Relaxed structures: amorphous Ta61Sr39 oxide

A learned potential made each cell by melting and quenching, and DFT then relaxed it at 0 K.

A cell of the glass, with its volume free (O63Sr13Ta20), relaxed in r2SCAN+rVV10:
96
Lattice="11.2768 0 0 0 11.2768 0 0 0 11.2768" pbc="T T T"
Sr 2.062 6.798 0.124
O 11.024 5.376 0.202
O 8.053 8.168 0.259
Ta 6.447 9.395 0.291
O 4.866 10.561 0.417
Sr 0.348 3.155 1.03
O 6.678 5.512 1.038
O 7.499 10.718 1.212
Sr 6.262 3.015 1.425
O 2.495 0.44 1.483
O 8.58 1.732 1.481
Sr 9.038 6.118 1.486
O 3.943 6.312 1.521
Sr 0.327 10.337 1.643
O 6.074 8.339 1.877
Ta 5.635 6.439 2.222
O 10.258 8.518 2.509
O 10.999 1.155 2.6
O 1.376 6.801 2.558
O 2.161 3.105 2.821
O 9.897 3.803 2.827
Ta 2.937 1.452 2.975
O 4.754 1.618 2.98
Ta 9.4 1.753 3.289
O 5.321 4.675 3.268
Sr 8.113 9.111 3.431
Sr 2.948 5.263 3.608
O 7.328 6.27 3.567
Ta 0.177 7.626 3.648
O 10.177 6.181 3.766
O 7.431 2.991 3.878
O 1.211 9.362 3.888
O 8.517 0.25 3.964
O 4.763 7.184 4.194
O 2.094 0.617 4.437
Ta 6.84 4.668 4.5
Sr 6.212 0.696 4.646
O 4.017 10.049 4.626
Ta 10.087 4.452 4.684
O 10.084 2.497 4.999
O 6.536 9.377 5.193
Ta 2.205 10.069 5.394
O 0.417 4.608 5.54
Ta 4.911 8.507 5.481
O 0.496 7.386 5.572
O 8.493 4.921 5.654
O 3.048 4.332 5.85
O 9.198 8.566 5.788
Sr 1.231 2.322 6.03
O 4.557 1.887 6.122
O 5.77 4.675 6.062
O 3.018 8.516 6.337
O 0.6 9.767 6.542
O 2.583 0.049 6.872
Ta 10.624 8.335 6.882
Ta 4.317 3.653 7.015
O 6.496 0.828 7.236
Sr 1.876 6.069 7.186
O 5.266 7.514 7.233
O 5.013 10.009 7.269
Sr 7.662 9.922 7.368
Ta 4.356 0.546 7.602
O 11.138 1.494 7.806
O 3.157 2.288 8.037
Sr 7.24 5.643 7.999
O 10.887 6.759 8.027
O 8.353 3.202 8.192
O 5.856 3.469 8.353
O 10.11 9.529 8.38
O 3.561 4.648 8.517
Ta 4.253 8.564 8.574
O 8.186 7.879 8.706
Ta 6.885 1.929 8.768
Sr 0.845 10.816 8.778
Ta 9.994 2.444 8.86
O 10.99 4.109 8.873
O 8.647 0.877 9.007
O 2.805 7.535 9.04
O 3.434 10.357 9.111
O 5.056 1.051 9.28
Ta 10.422 5.763 9.76
Ta 3.187 3.208 9.927
O 8.685 5.423 10.002
Ta 9.127 8.791 10.039
O 5.386 8.474 10.054
O 7.527 10.224 10.062
O 2.332 1.39 10.327
O 10.599 7.676 10.478
O 7.064 1.807 10.685
O 10.163 1.929 10.687
O 1.978 4.273 10.769
O 9.929 10.482 11.013
Ta 3.201 11.063 10.978
O 4.502 3.152 11.135
O 1.937 9.743 11.142
Ta 8.545 0.588 11.159
